Relaxed surfaces of TiN (Fm-3m)

Miller indices refer to the conventional cell with roughly a = 4.2 Å. A slab's termination, or an adsorbate's site, needn't be the most stable one. Unless it was free, the lattice is the bulk crystal's, which may come from another functional.

A (100) slab (7 N and 7 Ti atoms), relaxed in PBEsol:
14
Lattice="2.9726 0 0 0 2.9726 0 0 0 27.3118" pbc="T T F"
N 1.486 1.486 7.294
Ti 0 0 7.463
N 0 0 9.441
Ti 1.486 1.486 9.464
Ti 0 0 11.544
N 1.486 1.486 11.56
N 0 0 13.656
Ti 1.486 1.486 13.656
Ti 0 0 15.767
N 1.486 1.486 15.752
Ti 1.486 1.486 17.848
N 0 0 17.871
Ti 0 0 19.848
N 1.486 1.486 20.018
